Relaxed point defects in In6ReO12 (R-3)

Each is one defect in a periodic cell, named by the atoms that it adds and removes. Nearby atoms may have rearranged, and its site needn't be the most stable one. Unless it was free, the lattice is the bulk crystal's, which may come from another functional.

One interstitial He atom (HeIn6O12Re, net moment 1 μB), relaxed in r2SCAN with the lattice free:
20
Lattice="4.7992 2.7708 2.9647 0 5.5416 5.9294 4.7992 -2.7708 5.9294" pbc="T T T"
Re 4.797 2.764 2.988
In 1.369 1.788 3.181
O 2.032 -0.164 3.527
O 3.185 2.902 4.026
O 4.111 -1.312 4.914
In 5.666 0.679 6.145
In 2.557 3.053 6.145
O 3.644 1.08 6.492
O 3.915 4.604 6.492
O 5.723 -1.451 6.991
He 4.797 2.764 7.435
O 3.871 6.979 7.879
O 5.679 0.924 8.378
O 5.95 4.447 8.378
In 7.037 2.474 8.725
In 3.928 4.849 8.725
O 5.483 6.84 9.956
O 6.409 2.625 10.844
O 7.562 5.691 11.343
In 8.225 3.739 11.689
